Relaxed structures: I41/amd Sn(110) on P21/c Mg3P2O8(011)

13 cells of Sn(110) on 3 of Mg3P2O8(011), with [3-3-1] along [2-11]; the film is strained by +0.5% and −1.9% in the plane and +0.6% along its normal. The learned potential PET-MAD placed the film on the substrate, for up to three pairs of terminations. DFT then relaxed up to 6 Å on each side of the interface, with the rest of the substrate held and the rest of the film rigid, and the same atoms of each slab alone.

The interface (Mg72O192P48Sn78), relaxed in r2SCAN+rVV10:
390
Lattice="-5.5906 11.0777 0 -9.6194 -11.0777 0 0 0 50.4" pbc="T T F"
O -8.549 -7.839 7.59
O -9.07 3.239 7.59
O -4 3.239 7.59
Mg -10.144 -8.479 8.52
O -8.051 -5.512 8.545
Mg -10.665 2.599 8.52
Mg -5.595 2.599 8.52
O -8.572 5.566 8.545
O -3.502 5.566 8.545
P -8.029 -7.02 8.775
P -8.55 4.057 8.775
P -3.48 4.057 8.775
O -6.584 -7.432 9.166
O -7.105 3.645 9.166
O -2.035 3.645 9.166
O -10.856 0.876 9.328
O -5.786 0.876 9.328
O -0.716 0.876 9.328
Mg -8.708 -4.201 9.696
Mg -9.228 6.877 9.696
Mg -4.158 6.877 9.696
O -9.004 -7.409 9.939
O -9.525 3.669 9.939
O -4.455 3.669 9.939
O -10.486 -4.856 10.382
O -5.416 -4.856 10.382
O -12.331 -3.062 10.416
O -7.261 -3.062 10.416
O -9.834 -2.54 10.384
O -4.764 -2.54 10.384
O -5.937 6.221 10.382
O -7.782 8.016 10.416
O -5.285 8.538 10.384
P -10.838 0.793 10.841
P -5.768 0.793 10.841
P -0.698 0.793 10.841
Mg -10.666 -6.909 10.943
P -10.938 -3.483 10.908
P -5.868 -3.483 10.908
Mg -11.186 4.169 10.943
Mg -6.116 4.168 10.943
P -6.389 7.594 10.908
Mg -13.435 -1.385 11.109
Mg -8.365 -1.385 11.109
Mg -3.295 -1.385 11.109
O -14.489 0.405 11.33
O -9.419 0.405 11.33
O -4.349 0.405 11.33
O -11.862 -0.234 11.39
O -6.792 -0.234 11.39
O -1.722 -0.234 11.39
O -11.325 2.12 11.513
O -6.255 2.12 11.513
O -1.185 2.12 11.513
O -7.19 -6.251 12.066
O -7.71 4.826 12.066
O -2.641 4.826 12.066
Mg -13.023 1.356 12.279
Mg -7.953 1.356 12.279
Mg -2.883 1.356 12.279
O -10.969 -3.512 12.45
O -5.899 -3.512 12.45
O -6.42 7.566 12.45
O -9.635 -6.288 12.742
O -10.155 4.789 12.742
O -5.085 4.789 12.742
P -8.214 -6.693 13.127
O -13.603 -1.788 13.051
O -8.533 -1.788 13.051
O -3.463 -1.788 13.051
P -8.734 4.385 13.127
P -3.664 4.385 13.127
O -8.176 -8.219 13.316
O -8.697 2.858 13.316
O -3.627 2.858 13.316
Mg -11.111 -5.251 13.496
Mg -6.041 -5.251 13.496
Mg -6.562 5.827 13.496
Mg -10.22 -2.463 13.918
Mg -5.15 -2.463 13.918
Mg -5.67 8.615 13.918
O -13.133 0.481 14.115
O -8.063 0.481 14.115
O -2.993 0.481 14.115
P -13.11 -1.041 14.314
P -8.04 -1.041 14.314
P -2.97 -1.041 14.314
O -7.709 -5.989 14.416
O -8.229 5.089 14.416
O -3.159 5.089 14.416
O -11.695 -1.449 14.711
O -6.625 -1.449 14.711
O -1.555 -1.449 14.711
O -10.338 -4.163 14.941
O -5.268 -4.163 14.941
O -5.788 6.915 14.941
Mg -8.306 -9.098 15.106
Mg -8.827 1.979 15.106
Mg -3.757 1.979 15.106
O -14.136 -1.46 15.375
O -9.066 -1.46 15.375
O -3.996 -1.46 15.375
O -9.983 -9.928 15.893
O -10.504 1.15 15.893
O -5.434 1.15 15.893
O -9.46 -7.566 15.99
O -9.98 3.511 15.99
O -4.91 3.511 15.99
O -12.421 2.85 16.053
O -7.351 2.85 16.053
O -2.281 2.85 16.053
P -10.486 -8.591 16.492
Mg -7.865 -6.416 16.483
P -10.314 -4.241 16.474
P -5.244 -4.241 16.474
Mg -10.661 -0.877 16.483
Mg -5.591 -0.877 16.483
P -11.007 2.487 16.492
P -5.937 2.487 16.492
Mg -8.386 4.662 16.483
Mg -3.316 4.662 16.483
P -5.765 6.837 16.474
Mg -6.111 10.2 16.483
O -8.9 -4.605 16.913
O -9.421 6.473 16.913
O -4.351 6.473 16.913
O -11.341 -5.266 16.976
O -6.271 -5.266 16.976
O -6.791 5.812 16.976
O -10.817 -2.904 17.073
O -5.747 -2.904 17.073
O -6.268 8.174 17.073
O -12.255 -0.294 17.591
O -7.185 -0.294 17.591
O -2.115 -0.294 17.591
Mg -12.494 -3.734 17.86
Mg -7.424 -3.734 17.86
Mg -7.945 7.344 17.86
O -10.463 -8.669 18.025
O -10.983 2.408 18.025
O -5.913 2.408 18.025
O -14.696 -0.305 18.255
O -9.626 -0.305 18.255
O -4.556 -0.305 18.255
O -8.022 -6.844 18.55
O -8.542 4.234 18.55
O -3.472 4.234 18.55
P -13.281 -0.714 18.652
P -8.211 -0.714 18.652
P -3.141 -0.714 18.652
O -13.258 -2.236 18.851
O -8.188 -2.236 18.851
O -3.118 -2.236 18.851
Mg -11.101 0.708 19.048
Mg -6.031 0.708 19.048
Mg -0.961 0.708 19.048
Mg -9.699 -7.563 19.44
Mg -10.22 3.515 19.44
Mg -5.15 3.515 19.44
O -12.612 -4.619 19.636
O -7.542 -4.619 19.636
O -8.063 6.459 19.636
P -7.519 -6.141 19.835
P -8.04 4.937 19.835
P -2.97 4.937 19.835
O -12.779 -0.011 19.937
O -7.709 -0.011 19.937
O -2.639 -0.011 19.937
O -11.175 -6.549 20.233
O -6.105 -6.549 20.233
O -6.625 4.529 20.233
O -9.817 -9.263 20.463
O -10.338 1.815 20.463
O -5.268 1.815 20.463
Mg -13.376 -3.121 20.627
Mg -8.306 -3.121 20.627
Mg -3.236 -3.121 20.627
O -8.545 -6.56 20.897
O -9.066 4.517 20.897
O -3.996 4.517 20.897
O -9.983 -3.951 21.414
O -4.914 -3.951 21.414
O -5.434 7.127 21.414
O -9.46 -1.589 21.511
O -4.39 -1.589 21.511
O -4.91 9.489 21.511
O -11.901 -2.25 21.575
O -6.831 -2.25 21.575
O -7.351 8.828 21.575
P -9.794 -9.341 21.996
Mg -10.14 -5.977 22.004
P -10.486 -2.614 22.013
P -5.416 -2.614 22.013
Mg -12.935 -0.439 22.004
Mg -7.865 -0.439 22.004
Mg -2.795 -0.439 22.004
P -10.314 1.737 21.996
P -5.244 1.737 21.996
Mg -10.661 5.1 22.004
Mg -5.591 5.1 22.004
P -5.937 8.464 22.013
O -13.97 1.373 22.434
O -8.9 1.373 22.434
O -3.83 1.373 22.434
O -11.341 0.712 22.498
O -6.271 0.712 22.498
O -1.201 0.712 22.498
O -10.296 -8.004 22.594
O -10.817 3.073 22.594
O -5.747 3.073 22.594
O -11.734 -5.395 23.112
O -6.665 -5.395 23.112
O -7.185 5.683 23.112
Mg -12.494 2.244 23.382
Mg -7.424 2.244 23.382
Mg -2.354 2.244 23.382
O -10.463 -2.692 23.546
O -5.393 -2.692 23.546
O -5.913 8.386 23.546
O -9.105 -5.406 23.776
O -9.626 5.672 23.776
O -4.556 5.672 23.776
O -13.092 -0.866 24.072
O -8.022 -0.866 24.072
O -2.952 -0.866 24.072
P -7.691 -5.814 24.173
P -8.211 5.264 24.173
P -3.141 5.264 24.173
O -7.667 -7.336 24.373
O -8.188 3.742 24.373
O -3.118 3.742 24.373
Mg -10.581 -4.392 24.569
Mg -5.511 -4.392 24.569
Mg -6.031 6.686 24.569
Mg -9.694 -1.619 25.007
Mg -4.63 -1.611 24.996
Mg -5.143 9.466 24.997
O -12.619 1.363 25.172
O -7.546 1.362 25.171
O -2.483 1.361 25.176
O -12.266 -5.069 25.439
O -7.199 -5.066 25.437
P -12.595 -0.163 25.362
P -7.526 -0.164 25.363
P -2.457 -0.165 25.363
O -7.719 6.013 25.437
O -11.181 -0.584 25.763
O -6.111 -0.582 25.765
O -1.041 -0.584 25.76
O -5.258 7.734 26.049
O -9.828 -3.347 26.072
O -4.78 -3.335 26.054
Mg -7.787 -8.213 26.197
Mg -8.309 2.86 26.192
Mg -3.228 2.867 26.203
O -13.628 -0.589 26.421
O -8.559 -0.589 26.423
O -3.485 -0.601 26.424
O -9.489 -8.98 26.957
O -10 2.087 26.964
O -4.918 2.085 26.985
O -6.32 -7.274 27.131
O -8.943 -6.63 27.07
O -6.834 3.799 27.117
O -9.462 4.438 27.059
O -4.389 4.445 27.062
O -11.391 -7.267 27.157
Mg -12.432 -5.47 27.383
Mg -7.372 -5.477 27.373
Mg -7.884 5.583 27.371
Mg -10.164 0.037 27.531
Mg -5.086 0.016 27.535
Mg -0.026 0.045 27.517
P -9.967 -7.649 27.627
P -9.844 -3.393 27.619
P -4.785 -3.404 27.596
P -10.491 3.421 27.617
P -5.417 3.428 27.617
P -5.281 7.684 27.593
O -10.92 -4.379 28.134
O -5.846 -4.405 28.109
O -8.442 -3.81 28.109
O -3.376 -3.825 28.056
O -6.359 6.687 28.091
O -3.885 7.278 28.095
O -5.251 -2.059 28.185
O -10.321 -2.036 28.175
O -5.773 9.034 28.152
O -6.71 0.609 28.561
O -1.652 0.648 28.558
O -11.765 0.66 28.568
Mg -7.478 8.195 28.938
Mg -12.022 -2.834 29.048
O -9.936 -7.718 29.142
Mg -6.932 -2.91 29.078
O -10.474 3.364 29.13
O -5.419 3.375 29.13
O -14.223 0.632 29.236
O -9.146 0.589 29.283
O -4.069 0.565 29.315
P -7.724 0.116 29.606
P -2.631 0.128 29.622
P -12.797 0.197 29.606
O -7.699 -1.373 29.845
O -2.586 -1.378 29.799
O -12.775 -1.293 29.844
Mg -5.54 1.686 30.021
Mg -10.089 -9.39 30.052
Mg -10.587 1.705 30.083
O -2.091 0.814 30.929
O -7.204 0.869 30.889
O -12.328 0.992 30.885
Sn -8.357 5.912 31.679
Sn -6.319 -4.021 32.158
Sn -12.384 -3.429 32.158
Sn -9.027 -5.573 32.349
Sn -3.743 -2.287 32.314
Sn -10.039 -1.385 32.327
Sn -2.078 3.95 32.455
Sn -5.588 6.549 32.514
Sn -13.832 1.208 32.611
Sn -9.587 3.224 32.589
Sn -4.646 2.344 32.678
Sn -1.359 -0.344 32.822
Sn -7.614 0.321 32.979
Sn -12.673 -1.044 34.051
Sn -5.406 -5.901 34.27
Sn -9.012 -3.29 34.309
Sn -6.162 -1.894 34.28
Sn -8.015 -7.486 34.377
Sn -7.307 2.905 34.425
Sn -11.624 -4.959 34.528
Sn -3.9 0.233 34.54
Sn -4.684 4.58 34.514
Sn -8.448 6.97 34.545
Sn -10.32 0.89 34.566
Sn -1.185 2.106 34.607
Sn -5.739 8.556 34.652
Sn -11.068 -2.111 36.527
Sn -10.023 -6.409 36.625
Sn -7.427 -4.68 36.585
Sn -2.186 -1.265 36.58
Sn -8.42 -0.417 36.555
Sn -14.734 0.452 36.606
Sn -5.864 1.308 36.617
Sn -12.148 2.133 36.602
Sn -6.808 5.515 36.603
Sn -4.807 -3.013 36.688
Sn -3.206 2.947 36.66
Sn -9.489 3.823 36.662
Sn -4.042 7.249 36.682
Sn -9.538 -8.496 38.71
Sn -6.888 -6.792 38.71
Sn -10.519 -4.235 38.71
Sn -7.869 -2.531 38.71
Sn -14.149 -1.679 38.71
Sn -5.219 -0.827 38.71
Sn -11.499 0.025 38.71
Sn -2.569 0.877 38.71
Sn -8.849 1.73 38.71
Sn -6.199 3.434 38.71
Sn -3.549 5.138 38.71
Sn -9.829 5.99 38.71
Sn -7.179 7.694 38.71
Sn -11.363 -7.227 40.825
Sn -8.714 -5.522 40.825
Sn -6.064 -3.818 40.825
Sn -12.344 -2.966 40.825
Sn -3.414 -2.114 40.825
Sn -9.694 -1.262 40.825
Sn -0.764 -0.41 40.825
Sn -7.044 0.442 40.825
Sn -13.324 1.295 40.825
Sn -4.394 2.147 40.825
Sn -10.674 2.999 40.825
Sn -8.024 4.703 40.825
Sn -5.374 6.407 40.825
Sn -8.205 -7.651 42.835
Sn -5.555 -5.947 42.835
Sn -11.835 -5.095 42.835
Sn -9.185 -3.39 42.835
Sn -6.535 -1.686 42.835
Sn -12.815 -0.834 42.835
Sn -3.885 0.018 42.835
Sn -10.165 0.87 42.835
Sn -1.236 1.722 42.835
Sn -7.515 2.574 42.835
Sn -4.866 4.279 42.835
Sn -8.496 6.835 42.835
Sn -5.846 8.539 42.835

The strained slab of I41/amd Sn(110) alone (Sn78), relaxed in r2SCAN+rVV10:
78
Lattice="-5.5906 11.0777 0 -9.6194 -11.0777 0 0 0 24" pbc="T T F"
Sn -9.154 -5.568 6.798
Sn -6.504 -3.864 6.798
Sn -12.785 -3.013 6.8
Sn -3.854 -2.16 6.8
Sn -10.135 -1.308 6.798
Sn -1.205 -0.455 6.8
Sn -7.484 0.396 6.799
Sn -13.765 1.249 6.8
Sn -4.835 2.101 6.798
Sn -11.115 2.953 6.799
Sn -2.185 3.805 6.798
Sn -8.464 4.656 6.799
Sn -5.814 6.361 6.798
Sn -7.971 -7.462 8.727
Sn -5.321 -5.758 8.727
Sn -11.6 -4.907 8.728
Sn -8.951 -3.202 8.727
Sn -6.301 -1.498 8.728
Sn -12.58 -0.646 8.728
Sn -3.652 0.207 8.727
Sn -9.931 1.059 8.727
Sn -1.002 1.911 8.728
Sn -7.28 2.762 8.728
Sn -4.631 4.467 8.727
Sn -8.26 7.023 8.727
Sn -5.611 8.728 8.727
Sn -10.206 -6.488 10.941
Sn -7.557 -4.783 10.94
Sn -4.907 -3.08 10.94
Sn -11.187 -2.227 10.94
Sn -2.258 -1.375 10.94
Sn -8.537 -0.523 10.94
Sn -14.819 0.329 10.94
Sn -5.887 1.181 10.94
Sn -12.169 2.033 10.94
Sn -3.237 2.886 10.94
Sn -9.519 3.737 10.94
Sn -6.868 5.441 10.94
Sn -4.218 7.146 10.94
Sn -9.31 -8.493 13.028
Sn -6.66 -6.789 13.028
Sn -10.29 -4.232 13.028
Sn -7.64 -2.528 13.028
Sn -13.92 -1.676 13.028
Sn -4.99 -0.824 13.028
Sn -11.27 0.028 13.028
Sn -2.34 0.881 13.028
Sn -8.62 1.733 13.028
Sn -5.97 3.437 13.028
Sn -3.32 5.141 13.028
Sn -9.6 5.993 13.028
Sn -6.95 7.698 13.028
Sn -11.135 -7.224 15.142
Sn -8.485 -5.519 15.142
Sn -5.835 -3.815 15.142
Sn -12.115 -2.963 15.142
Sn -3.185 -2.111 15.142
Sn -9.465 -1.259 15.142
Sn -0.535 -0.406 15.142
Sn -6.815 0.446 15.142
Sn -13.095 1.298 15.142
Sn -4.165 2.15 15.142
Sn -10.445 3.002 15.142
Sn -7.795 4.706 15.142
Sn -5.145 6.411 15.142
Sn -7.976 -7.648 17.153
Sn -5.326 -5.944 17.153
Sn -11.606 -5.092 17.153
Sn -8.956 -3.387 17.153
Sn -6.307 -1.683 17.153
Sn -12.587 -0.831 17.153
Sn -3.657 0.021 17.153
Sn -9.937 0.873 17.153
Sn -1.007 1.726 17.153
Sn -7.287 2.578 17.153
Sn -4.637 4.282 17.153
Sn -8.267 6.838 17.153
Sn -5.617 8.543 17.153
